Relaxed structures from a DFT study of the coincidence interface of Cu(111) with O-terminated α-Al2O3(0001)

They can include metastable forms and reference structures, such as a clean host or a free molecule. Learned potentials proposed many of the starting structures, and made any amorphous part.

A slab (Al32Cu52O60), relaxed in r2SCAN with the first 20 atoms held:
144
Lattice="8.8491 2.1896 0 -6.3208 6.5688 0 0 0 29.1323" pbc="T T F"
Al -0.628 2.548 21.81
Al 3.797 3.643 21.81
Al -3.788 5.832 21.81
Al 0.636 6.927 21.81
Al 1.901 1.818 22.293
Al 6.325 2.913 22.293
Al -1.26 5.102 22.293
Al 3.165 6.197 22.293
O -1.015 1.206 23.134
O 3.41 2.301 23.134
O 0.728 2.883 23.134
O -1.596 3.554 23.134
O 5.152 3.978 23.134
O -4.175 4.491 23.134
O 2.829 4.649 23.134
O 0.249 5.585 23.134
O -2.433 6.168 23.134
O -4.756 6.838 23.134
O 1.992 7.262 23.134
O -0.332 7.933 23.134
Cu 0.014 2.185 6.531
Cu 2.539 2.18 6.529
Cu 5.062 2.181 6.521
Cu 7.591 2.184 6.521
Cu -3.794 4.375 6.537
Cu -1.265 4.369 6.529
Cu 1.268 4.372 6.513
Cu 3.791 4.38 6.531
Cu 6.323 4.373 6.521
Cu -5.047 6.566 6.537
Cu -2.523 6.555 6.537
Cu 0.001 6.553 6.531
Cu 2.532 6.568 6.529
Cu 3.808 1.441 8.573
Cu -1.24 1.461 8.553
Cu 1.277 1.458 8.598
Cu -2.54 3.639 8.573
Cu 2.518 3.636 8.566
Cu 0.006 3.658 8.566
Cu 5.044 3.656 8.553
Cu -3.788 5.832 8.587
Cu -1.26 5.822 8.598
Cu 1.281 5.822 8.566
Cu 3.788 5.837 8.598
Cu 0.002 8 8.553
Cu 2.538 8.037 8.573
Cu 6.325 2.913 10.509
Cu 3.747 2.88 10.598
Cu -1.263 2.972 10.598
Cu 1.321 7.265 10.598
Cu 0.011 0.713 10.696
Cu 2.539 0.724 10.65
Cu 1.245 2.926 10.663
Cu -2.526 5.097 10.65
Cu 0.027 5.116 10.663
Cu 2.533 5.076 10.663
Cu 5.066 5.113 10.696
Cu -1.272 7.291 10.696
Cu 3.793 7.297 10.65
Cu -1.393 1.606 12.505
Cu 4.995 3.451 12.505
Cu 0.204 8.06 12.505
Cu -3.788 5.832 12.609
Cu 1.405 1.56 12.678
Cu -1.236 5.661 12.678
Cu 3.636 5.897 12.678
Cu 2.528 3.62 12.774
Cu -0.013 3.658 12.774
Cu 1.29 5.839 12.774
Cu 4.231 1.225 13.202
Cu -2.939 3.381 13.202
Cu 2.513 8.512 13.202
O 3.216 2.336 14.245
O 0.873 2.786 14.229
O -1.469 3.704 14.245
O 2.84 4.823 14.229
O 0.092 5.508 14.229
O -2.333 6.105 14.219
O 4.57 6.625 14.219
O -4.752 6.956 14.219
O 2.058 7.077 14.245
O 5.92 1.509 14.287
O 7.743 3.263 14.287
O 5.313 3.965 14.287
Al -0.597 2.502 15.266
Al 3.821 3.692 15.266
Al -3.788 5.832 15.266
Al 0.581 6.923 15.266
Al 1.913 1.838 15.516
Al 6.325 2.913 15.474
Al -1.248 5.082 15.516
Al 3.141 6.197 15.516
O 0.388 1.52 16.479
O -1.996 2.194 16.465
O 4.788 2.635 16.465
O 2.424 3.31 16.474
O -0.229 3.902 16.474
O -2.796 4.805 16.451
O 4.179 5.036 16.479
O -5.174 5.486 16.451
O 1.61 5.904 16.474
O -0.761 6.561 16.479
O -3.395 7.205 16.451
O 1.014 8.289 16.465
Al 4.43 1.098 17.379
Al -3.148 3.272 17.379
Al 1.268 4.372 17.387
Al 2.524 8.747 17.379
Al -0.624 2.548 17.84
Al 3.795 3.645 17.84
Al -3.788 5.832 17.843
Al 0.635 6.924 17.84
O 3.446 2.099 18.68
O 0.885 3.016 18.688
O 7.872 3.193 18.681
O -1.789 3.624 18.68
O 5.309 4.113 18.681
O 2.635 4.718 18.688
O 0.286 5.383 18.688
O -2.278 6.302 18.679
O 4.713 6.479 18.679
O -4.95 6.905 18.679
O 2.149 7.395 18.68
O -0.527 8.001 18.681
Al 1.9 1.817 19.612
Al 6.325 2.913 19.61
Al -1.261 5.103 19.612
Al 3.166 6.197 19.612
Al 1.268 4.372 20.033
Al 5.693 5.467 20.029
Al -1.892 7.657 20.029
Al 2.532 8.751 20.029
O 2.88 0.802 20.89
O 0.531 1.477 20.891
O 7.304 1.896 20.89
O 4.956 2.573 20.89
O 2.291 3.173 20.893
O -0.282 4.087 20.893
O 6.716 4.268 20.89
O -2.629 4.763 20.89
O 4.145 5.182 20.891
O 1.796 5.858 20.893
O -0.871 6.459 20.891
O 3.555 7.553 20.89

A slab (Al32Cu48O60), relaxed in r2SCAN with the first 20 atoms held:
140
Lattice="8.8491 2.1896 0 -6.3208 6.5688 0 0 0 29.1323" pbc="T T F"
Al 1.898 1.822 21.81
Al 6.323 2.917 21.81
Al -1.262 5.107 21.81
Al 3.162 6.202 21.81
Al -0.63 2.552 22.293
Al 3.795 3.647 22.293
Al -3.79 5.837 22.293
Al 0.634 6.931 22.293
O 2.866 0.816 23.134
O 0.543 1.487 23.134
O 7.291 1.911 23.134
O 4.967 2.582 23.134
O 2.286 3.164 23.134
O -0.294 4.101 23.134
O 6.71 4.259 23.134
O -2.618 4.771 23.134
O 4.131 5.195 23.134
O 1.807 5.866 23.134
O -0.875 6.448 23.134
O 3.55 7.543 23.134
Cu -1.904 2.742 6.831
Cu 0.63 2.736 6.838
Cu 5.68 2.72 6.837
Cu 4.405 4.924 6.828
Cu 1.883 0.533 6.87
Cu 3.149 2.726 6.85
Cu 8.199 2.722 6.859
Cu -3.184 4.916 6.885
Cu -0.65 4.926 6.882
Cu 1.873 4.937 6.865
Cu -1.91 7.093 6.878
Cu 0.615 7.101 6.926
Cu 3.131 7.104 6.888
Cu 5.685 4.202 8.824
Cu -0.64 2.008 8.863
Cu 1.892 1.994 8.896
Cu 4.417 1.975 8.881
Cu 6.938 2.001 8.937
Cu -1.909 4.207 8.923
Cu 0.624 4.193 8.89
Cu 3.135 4.208 8.867
Cu -5.711 6.378 8.905
Cu -3.169 6.368 8.934
Cu 4.386 6.36 8.919
Cu -0.657 6.373 8.974
Cu 1.888 6.384 8.998
Cu 4.429 3.461 10.792
Cu 0.589 1.289 10.921
Cu -0.595 3.449 10.921
Cu -3.169 3.474 10.923
Cu 1.876 3.459 10.917
Cu 6.899 3.514 10.912
Cu -4.449 5.64 10.918
Cu 3.128 1.246 11.007
Cu 0.621 5.611 10.996
Cu -0.644 7.851 11.026
Cu -1.908 5.646 11.117
Cu 3.143 5.619 11.134
Cu 1.906 7.889 11.065
Cu 3.288 2.952 12.774
Cu -1.759 3.811 12.949
Cu 5.381 4.193 12.917
Cu 0.649 6.978 12.948
Cu -0.858 0.906 12.995
Cu -4.195 4.38 12.988
Cu -4.838 6.918 12.969
Cu 1.244 4.393 13.219
Cu -1.898 7.402 13.179
O 0.459 1.536 14.233
O -1.979 2.072 14.197
O 4.792 2.686 14.153
O -0.337 3.956 14.209
O 4.123 5.081 14.208
O -5.152 5.442 14.249
O 2.346 3.296 14.334
O -2.723 4.836 14.261
O 1.639 5.958 14.262
O -0.726 6.548 14.322
O -3.444 7.25 14.263
O 0.996 8.32 14.274
Al 6.282 2.879 15.235
Al 3.145 6.217 15.222
Al 1.894 1.831 15.273
Al -1.252 5.115 15.267
Al -0.625 2.532 15.481
Al 3.779 3.687 15.505
Al -3.775 5.824 15.522
Al 0.638 6.937 15.589
O 5.328 3.939 16.437
O 1.524 0.453 16.479
O 5.918 1.556 16.485
O 3.282 2.186 16.466
O 0.892 2.841 16.471
O 7.692 3.254 16.451
O -1.641 3.725 16.458
O 2.763 4.852 16.464
O 0.116 5.449 16.494
O -2.25 6.127 16.481
O 4.537 6.548 16.47
O 2.181 7.228 16.482
Al 0.005 0.007 17.379
Al 4.415 1.097 17.394
Al -3.156 3.281 17.364
Al 1.268 4.372 17.391
Al 1.897 1.822 17.842
Al 6.323 2.918 17.832
Al -1.261 5.103 17.846
Al 3.167 6.207 17.831
O 0.384 1.355 18.681
O -2.177 2.271 18.673
O 4.812 2.452 18.683
O 2.248 3.365 18.681
O -0.099 4.031 18.69
O -2.774 4.636 18.68
O 4.326 5.124 18.674
O -5.336 5.558 18.686
O 1.655 5.733 18.686
O -0.914 6.651 18.688
O -3.262 7.32 18.688
O 1.163 8.413 18.68
Al -0.633 2.551 19.612
Al 3.795 3.649 19.611
Al -3.791 5.836 19.613
Al 0.636 6.932 19.612
Al 1.265 4.378 20.033
Al 5.689 5.471 20.022
Al -6.318 6.565 20.028
Al -1.893 7.662 20.034
O -1.021 1.196 20.89
O 3.404 2.293 20.892
O 0.739 2.892 20.892
O -1.611 3.568 20.89
O 5.165 3.988 20.89
O -4.181 4.48 20.89
O 2.816 4.663 20.891
O 0.244 5.577 20.894
O -2.422 6.177 20.892
O -4.77 6.853 20.892
O 2.003 7.272 20.893
O -0.344 7.948 20.893

A slab (Al32Cu48O60), relaxed in r2SCAN with the first 20 atoms held:
140
Lattice="8.8491 2.1896 0 -6.3208 6.5688 0 0 0 29.1323" pbc="T T F"
Al 1.898 1.822 21.81
Al 6.323 2.917 21.81
Al -1.262 5.107 21.81
Al 3.162 6.202 21.81
Al -0.63 2.552 22.293
Al 3.795 3.647 22.293
Al -3.79 5.837 22.293
Al 0.634 6.931 22.293
O 2.866 0.816 23.134
O 0.543 1.487 23.134
O 7.291 1.911 23.134
O 4.967 2.582 23.134
O 2.286 3.164 23.134
O -0.294 4.101 23.134
O 6.71 4.259 23.134
O -2.618 4.771 23.134
O 4.131 5.195 23.134
O 1.807 5.866 23.134
O -0.875 6.448 23.134
O 3.55 7.543 23.134
Cu -2.045 2.608 6.837
Cu 0.497 2.611 6.819
Cu 5.555 2.61 6.848
Cu 8.078 2.597 6.825
Cu -3.318 4.795 6.847
Cu -0.775 4.804 6.82
Cu -4.565 6.993 6.83
Cu -2.032 6.989 6.846
Cu 3.029 2.62 6.864
Cu 1.769 4.806 6.854
Cu 4.287 4.803 6.891
Cu 0.499 6.98 6.874
Cu 3.02 6.979 6.877
Cu -0.775 1.863 8.844
Cu 0.496 4.074 8.844
Cu 1.758 1.887 8.867
Cu 4.309 1.881 8.884
Cu 6.825 1.875 8.898
Cu -2.05 4.078 8.852
Cu 3.022 4.085 8.94
Cu 5.55 4.065 8.912
Cu 1.766 6.24 8.944
Cu -5.828 6.259 8.877
Cu -3.313 6.256 8.87
Cu -0.772 6.252 8.9
Cu 4.269 6.261 8.955
Cu -0.759 3.341 10.815
Cu 0.504 1.143 10.914
Cu 3.071 1.138 10.878
Cu 1.742 3.345 10.929
Cu -2.056 5.558 10.935
Cu 1.772 7.714 10.944
Cu 4.258 3.301 10.968
Cu 6.779 3.326 10.971
Cu 0.488 5.485 10.976
Cu 5.567 5.544 10.952
Cu -4.589 5.581 10.975
Cu -0.752 7.703 10.972
Cu 3.03 5.522 11.163
Cu 1.948 1.858 12.819
Cu -0.75 1.981 12.811
Cu -1.759 4.118 12.858
Cu 0.589 6.928 12.911
Cu 5.29 4.146 12.975
Cu 4.654 6.534 12.995
Cu 2.612 8.567 13.149
Cu 1.366 4.405 13.219
Cu -1.937 7.599 13.238
O 2.805 0.711 14.212
O 4.874 2.682 14.161
O 2.382 3.199 14.233
O -0.335 3.97 14.192
O 4.106 5.048 14.214
O 0.404 1.521 14.287
O -2.016 2.154 14.253
O -2.744 4.883 14.261
O -5.153 5.373 14.267
O 1.637 5.933 14.267
O -0.747 6.568 14.281
O 1.03 8.294 14.256
Al 6.351 2.888 15.216
Al 1.88 1.831 15.321
Al -1.258 5.13 15.259
Al 3.144 6.165 15.255
Al 3.8 3.637 15.443
Al -0.649 2.564 15.526
Al -3.789 5.844 15.491
Al 0.64 6.933 15.571
O 5.336 3.933 16.431
O 2.769 4.811 16.448
O 1.515 0.448 16.482
O 5.932 1.556 16.468
O 3.282 2.182 16.463
O 0.887 2.845 16.488
O 7.704 3.258 16.468
O -1.649 3.751 16.474
O 0.112 5.451 16.483
O -2.258 6.144 16.46
O 4.538 6.549 16.465
O 2.18 7.211 16.487
Al 4.423 1.1 17.383
Al 1.27 4.377 17.391
Al 5.684 5.466 17.36
Al -6.319 6.565 17.39
Al 6.321 2.921 17.821
Al -1.267 5.104 17.844
Al 3.171 6.205 17.836
Al 1.897 1.823 17.864
O 0.385 1.353 18.689
O -2.177 2.273 18.672
O 4.812 2.451 18.678
O 2.248 3.367 18.687
O -0.1 4.035 18.69
O -2.779 4.638 18.679
O 4.324 5.121 18.673
O -5.337 5.557 18.688
O 1.656 5.732 18.681
O -0.913 6.652 18.68
O -3.259 7.318 18.686
O 1.161 8.413 18.68
Al -0.635 2.553 19.613
Al 3.798 3.648 19.612
Al -3.79 5.835 19.614
Al 0.635 6.932 19.61
Al -3.159 3.282 20.021
Al 1.265 4.377 20.035
Al -1.892 7.662 20.031
Al 2.529 8.756 20.034
O -1.022 1.197 20.891
O 3.405 2.291 20.89
O 0.738 2.892 20.893
O -1.611 3.568 20.889
O 5.165 3.988 20.888
O -4.181 4.479 20.89
O 2.817 4.663 20.891
O 0.244 5.577 20.891
O -2.421 6.177 20.891
O -4.769 6.852 20.893
O 2.003 7.271 20.892
O -0.344 7.948 20.891

A slab (Al32Cu49O60), relaxed in r2SCAN with the first 20 atoms held:
141
Lattice="8.8491 2.1896 0 -6.3208 6.5688 0 0 0 29.1323" pbc="T T F"
Al -0.63 2.551 21.81
Al 3.794 3.646 21.81
Al -3.79 5.836 21.81
Al 0.634 6.931 21.81
Al 1.898 1.822 22.293
Al 6.323 2.916 22.293
Al -1.262 5.106 22.293
Al 3.162 6.201 22.293
O -1.017 1.21 23.134
O 3.407 2.305 23.134
O 0.725 2.887 23.134
O -1.598 3.558 23.134
O 5.15 3.982 23.134
O -4.178 4.494 23.134
O 2.826 4.652 23.134
O 0.247 5.589 23.134
O -2.435 6.171 23.134
O -4.759 6.842 23.134
O 1.99 7.266 23.134
O -0.334 7.937 23.134
Cu -1.262 5.106 6.741
Cu -2.517 2.905 6.794
Cu -0.007 2.909 6.792
Cu 2.519 2.913 6.789
Cu 5.067 2.908 6.789
Cu -3.793 5.117 6.792
Cu 1.272 5.12 6.794
Cu 3.797 5.118 6.789
Cu -2.541 7.294 6.794
Cu 0.013 7.292 6.792
Cu 1.246 0.717 6.884
Cu 7.605 2.904 6.884
Cu 2.532 7.317 6.884
Cu 3.781 2.197 8.82
Cu -2.511 4.383 8.796
Cu -0.012 4.386 8.796
Cu 2.546 4.383 8.82
Cu 5.057 4.359 8.82
Cu -1.263 6.549 8.796
Cu 6.325 2.136 8.852
Cu -1.264 2.176 8.884
Cu 1.222 2.21 8.852
Cu -3.799 6.572 8.884
Cu 1.276 6.569 8.884
Cu 3.837 6.593 8.852
Cu -6.319 6.566 9.077
Cu 4.997 1.393 10.838
Cu 2.442 1.547 10.834
Cu 6.289 3.524 10.834
Cu 1.242 3.731 10.838
Cu 5.144 5.814 10.838
Cu 2.653 5.868 10.834
Cu -1.297 3.646 10.879
Cu 0.02 5.806 10.879
Cu -2.509 5.866 10.879
Cu 3.794 3.646 10.965
Cu -0.055 1.495 11.145
Cu -4.993 5.865 11.145
Cu 1.261 7.957 11.145
Cu -2.101 2.293 12.923
Cu 5.032 2.566 12.908
Cu 2.24 3.115 12.908
Cu -0.078 3.963 12.928
Cu -2.844 4.652 12.928
Cu 4.111 5.258 12.908
Cu 1.594 5.786 12.923
Cu -0.864 6.703 12.928
Cu -3.279 7.239 12.923
Cu -6.319 6.566 13.291
O 1.597 0.42 14.217
O 3.311 2.22 14.246
O 7.687 3.356 14.217
O -1.559 3.697 14.242
O 5.271 3.941 14.246
O 2.801 4.778 14.246
O 0.106 5.554 14.242
O -2.334 6.067 14.242
O 2.099 7.162 14.217
O 5.945 1.52 14.264
O 0.878 2.847 14.264
O 4.56 6.572 14.264
Al -0.592 2.539 15.264
Al 3.794 3.646 15.278
Al -3.82 5.809 15.264
Al 0.626 6.97 15.264
Al 1.903 1.822 15.495
Al 6.32 2.92 15.495
Al -1.262 5.106 15.533
Al 3.161 6.197 15.495
O 0.372 1.521 16.46
O -2.002 2.205 16.459
O 4.789 2.632 16.474
O 2.419 3.293 16.474
O -0.24 3.922 16.473
O -2.799 4.813 16.473
O 4.176 5.015 16.474
O -5.184 5.483 16.46
O 1.621 5.916 16.459
O -0.748 6.584 16.473
O -3.405 7.198 16.459
O 1.025 8.314 16.46
Al 4.422 1.095 17.378
Al 1.271 4.379 17.378
Al 5.691 5.465 17.378
Al -6.319 6.566 17.386
Al -0.631 2.554 17.841
Al 3.794 3.646 17.846
Al -3.787 5.835 17.841
Al 0.632 6.928 17.841
O 1.369 0.34 18.679
O 5.793 1.438 18.68
O 3.444 2.101 18.682
O 0.883 3.019 18.68
O 7.871 3.199 18.679
O -1.793 3.626 18.682
O 5.308 4.116 18.682
O 2.631 4.722 18.682
O 0.285 5.386 18.682
O -2.278 6.306 18.682
O 4.708 6.481 18.68
O 2.144 7.4 18.679
Al 1.898 1.821 19.612
Al 6.323 2.916 19.612
Al -1.262 5.106 19.613
Al 3.162 6.201 19.612
Al -3.158 3.282 20.03
Al 1.266 4.376 20.03
Al -6.319 6.566 20.031
Al -1.894 7.66 20.03
O 2.877 0.805 20.89
O 0.529 1.482 20.89
O 7.302 1.9 20.89
O 4.954 2.577 20.89
O 2.289 3.177 20.89
O -0.283 4.09 20.89
O 6.714 4.272 20.89
O -2.632 4.766 20.89
O 4.141 5.185 20.89
O 1.793 5.862 20.89
O -0.871 6.462 20.89
O 3.553 7.557 20.89

A slab (Al32Cu50O60), relaxed in r2SCAN with the first 20 atoms held:
142
Lattice="8.8491 2.1896 0 -6.3208 6.5688 0 0 0 29.1323" pbc="T T F"
Al -0.627 2.549 21.81
Al 3.798 3.644 21.81
Al -3.787 5.834 21.81
Al 0.637 6.929 21.81
Al 1.902 1.82 22.293
Al 6.326 2.914 22.293
Al -1.259 5.104 22.293
Al 3.166 6.199 22.293
O -1.014 1.208 23.134
O 3.41 2.303 23.134
O 0.729 2.885 23.134
O -1.595 3.556 23.134
O 5.153 3.98 23.134
O -4.174 4.492 23.134
O 2.83 4.65 23.134
O 0.25 5.587 23.134
O -2.432 6.169 23.134
O -4.755 6.84 23.134
O 1.993 7.264 23.134
O -0.331 7.935 23.134
Cu -1.236 5.095 6.648
Cu 1.292 0.72 6.654
Cu -2.506 2.892 6.664
Cu 0.039 2.903 6.652
Cu 2.564 2.909 6.698
Cu 5.077 2.91 6.698
Cu 7.61 2.903 6.65
Cu -3.771 5.089 6.654
Cu 1.308 5.097 6.663
Cu 3.821 5.089 6.696
Cu -2.509 7.297 6.668
Cu 0.024 7.294 6.653
Cu 2.561 7.284 6.652
Cu -1.209 2.172 8.683
Cu 1.313 2.163 8.724
Cu 6.349 2.197 8.72
Cu -2.514 4.349 8.68
Cu 0.051 4.361 8.677
Cu -3.781 6.534 8.691
Cu 3.801 6.544 8.721
Cu -6.294 6.555 8.696
Cu -1.243 6.572 8.682
Cu 1.282 6.579 8.686
Cu 3.847 2.184 8.769
Cu 2.553 4.337 8.761
Cu 5.062 4.383 8.762
Cu 2.665 1.348 10.744
Cu -1.243 3.667 10.683
Cu 6.382 3.775 10.726
Cu -2.467 5.814 10.688
Cu 0.007 5.79 10.688
Cu 2.421 5.776 10.728
Cu 0.125 1.402 10.784
Cu -5.118 5.763 10.782
Cu 1.283 8.118 10.783
Cu 5.164 1.466 10.856
Cu 1.287 3.552 10.854
Cu 5.018 5.876 10.859
Cu 3.829 3.631 10.955
Cu -0.765 2.481 12.685
Cu -1.249 5.087 12.724
Cu -3.749 5.948 12.69
Cu 0.706 6.859 12.691
Cu 1.822 1.991 12.808
Cu 6.189 2.766 12.803
Cu 3.356 6.179 12.806
Cu 2.534 8.747 13.111
Cu 4.379 1.092 13.201
Cu 1.294 4.417 13.199
Cu 5.714 5.431 13.212
O 1.57 0.403 14.216
O 3.229 2.233 14.205
O 7.72 3.338 14.216
O -1.555 3.694 14.232
O 5.304 3.861 14.208
O 2.857 4.844 14.203
O 0.111 5.554 14.232
O -2.333 6.067 14.231
O 2.101 7.195 14.215
O 5.975 1.501 14.272
O 0.851 2.833 14.27
O 4.564 6.606 14.276
Al 3.796 3.645 15.159
Al -0.619 2.541 15.283
Al -3.8 5.837 15.285
Al 0.643 6.94 15.285
Al 1.912 1.823 15.522
Al 6.319 2.924 15.522
Al -1.26 5.106 15.514
Al 3.161 6.19 15.523
O 4.773 2.619 16.441
O 2.421 3.314 16.441
O 4.198 5.003 16.441
O 0.372 1.527 16.473
O -2.002 2.202 16.47
O -0.24 3.923 16.471
O -2.793 4.814 16.472
O -5.174 5.483 16.474
O 1.627 5.914 16.471
O -0.745 6.579 16.471
O -3.403 7.201 16.471
O 1.025 8.307 16.473
Al 4.429 1.096 17.38
Al 1.274 4.373 17.38
Al 5.69 5.467 17.38
Al -6.316 6.565 17.391
Al 3.798 3.645 17.799
Al -0.627 2.553 17.852
Al -3.786 5.834 17.853
Al 0.635 6.928 17.853
O 1.371 0.34 18.685
O 5.794 1.439 18.679
O 3.447 2.105 18.67
O 0.888 3.019 18.679
O 7.873 3.197 18.685
O -1.792 3.626 18.683
O 5.307 4.111 18.669
O 2.639 4.719 18.669
O 0.288 5.383 18.683
O -2.273 6.305 18.683
O 4.71 6.477 18.679
O 2.148 7.399 18.685
Al 1.906 1.822 19.611
Al 6.322 2.918 19.611
Al -1.259 5.105 19.616
Al 3.165 6.195 19.611
Al 1.271 4.373 20.029
Al 5.692 5.468 20.029
Al -6.316 6.564 20.036
Al -1.891 7.661 20.029
O 2.881 0.804 20.888
O 0.533 1.482 20.89
O 7.303 1.899 20.89
O 4.956 2.576 20.888
O 2.293 3.176 20.888
O -0.28 4.087 20.889
O 6.716 4.271 20.888
O -2.629 4.764 20.889
O 4.144 5.182 20.888
O 1.796 5.859 20.888
O -0.868 6.461 20.889
O 3.557 7.553 20.89

A slab (Al32Cu50O60), relaxed in r2SCAN with the first 20 atoms held:
142
Lattice="8.8491 2.1896 0 -6.3208 6.5688 0 0 0 29.1323" pbc="T T F"
Al 1.904 1.817 21.81
Al 6.328 2.912 21.81
Al -1.257 5.102 21.81
Al 3.168 6.196 21.81
Al -0.625 2.547 22.293
Al 3.8 3.642 22.293
Al -3.785 5.831 22.293
Al 0.639 6.926 22.293
O 2.872 0.811 23.134
O 0.548 1.482 23.134
O 7.296 1.906 23.134
O 4.973 2.577 23.134
O 2.291 3.159 23.134
O -0.289 4.095 23.134
O 6.715 4.254 23.134
O -2.612 4.766 23.134
O 4.136 5.19 23.134
O 1.812 5.861 23.134
O -0.869 6.443 23.134
O 3.555 7.538 23.134
Cu -0.027 3.638 6.616
Cu 2.51 3.652 6.613
Cu 1.229 5.841 6.615
Cu -1.288 1.433 6.664
Cu 1.23 1.444 6.654
Cu 3.751 1.466 6.651
Cu -2.54 3.657 6.654
Cu 5.052 3.661 6.663
Cu -3.82 5.837 6.675
Cu 3.783 5.836 6.655
Cu -1.299 5.851 6.653
Cu -0.048 8.037 6.664
Cu 2.503 8.008 6.653
Cu -0.019 0.672 8.709
Cu 2.489 0.72 8.731
Cu -1.28 2.87 8.662
Cu 1.264 2.929 8.652
Cu 3.803 2.95 8.657
Cu -2.554 5.123 8.73
Cu -0.031 5.081 8.653
Cu 2.478 5.123 8.652
Cu 5.076 5.137 8.712
Cu -1.338 7.32 8.708
Cu 1.195 7.31 8.662
Cu 3.781 7.287 8.732
Cu 6.298 2.918 8.785
Cu 0.061 2.14 10.648
Cu 3.751 4.474 10.649
Cu 2.633 2.25 10.658
Cu -1.306 4.236 10.661
Cu -0.1 6.52 10.652
Cu 2.391 6.644 10.664
Cu 1.226 4.375 10.825
Cu 5.056 2.183 10.876
Cu 7.557 2.207 10.886
Cu -3.838 4.376 10.865
Cu 6.279 4.356 10.892
Cu -2.535 6.548 10.864
Cu -5.064 6.586 10.869
Cu 1.566 1.87 12.661
Cu -0.863 2.687 12.735
Cu 3.833 3.401 12.737
Cu -1.073 5.364 12.66
Cu 3.289 5.917 12.664
Cu 0.847 7.064 12.737
Cu -3.795 5.838 12.849
Cu 8.819 2.217 13.186
Cu 5.678 5.431 13.189
Cu -1.853 7.67 13.185
Cu 1.272 4.376 13.294
O 0.42 1.579 14.244
O -1.997 2.156 14.224
O 4.824 2.651 14.228
O 2.425 3.185 14.226
O -0.33 3.965 14.235
O -2.731 4.857 14.238
O 4.109 5.032 14.242
O -5.161 5.407 14.241
O 1.718 5.964 14.235
O -0.723 6.504 14.241
O -3.468 7.232 14.241
O 0.982 8.311 14.226
Al 6.327 2.914 15.166
Al 1.9 1.801 15.28
Al -1.27 5.113 15.281
Al 3.181 6.203 15.283
Al -0.639 2.554 15.517
Al 3.799 3.627 15.518
Al -3.786 5.832 15.53
Al 0.651 6.935 15.518
O 5.931 1.55 16.437
O 7.705 3.251 16.436
O 5.344 3.937 16.436
O 1.513 0.445 16.481
O 3.276 2.162 16.476
O 0.906 2.841 16.464
O -1.646 3.74 16.477
O 2.779 4.822 16.464
O 0.126 5.454 16.465
O -2.251 6.126 16.48
O 4.55 6.545 16.48
O 2.181 7.214 16.478
Al 1.27 4.372 17.384
Al 5.696 5.46 17.383
Al -1.884 7.66 17.383
Al 2.529 8.755 17.383
Al 6.327 2.912 17.8
Al 1.904 1.816 17.851
Al -1.259 5.102 17.851
Al 3.168 6.199 17.852
O 0.387 1.35 18.68
O -2.171 2.261 18.669
O 4.82 2.446 18.668
O 2.252 3.362 18.683
O -0.095 4.027 18.683
O -2.771 4.631 18.687
O 4.33 5.118 18.68
O -5.333 5.553 18.688
O 1.655 5.727 18.683
O -0.904 6.649 18.68
O -3.253 7.311 18.687
O 1.164 8.409 18.669
Al -0.629 2.546 19.611
Al 3.802 3.639 19.611
Al -3.785 5.832 19.617
Al 0.64 6.931 19.611
Al 1.271 4.372 20.033
Al 5.695 5.465 20.03
Al -6.314 6.563 20.03
Al -1.888 7.656 20.03
O -1.017 1.191 20.888
O 3.41 2.286 20.888
O 0.744 2.886 20.89
O -1.604 3.562 20.888
O 5.17 3.98 20.888
O -4.176 4.475 20.891
O 2.822 4.658 20.89
O 0.248 5.572 20.89
O -2.415 6.171 20.891
O -4.765 6.848 20.891
O 2.008 7.267 20.888
O -0.339 7.944 20.888
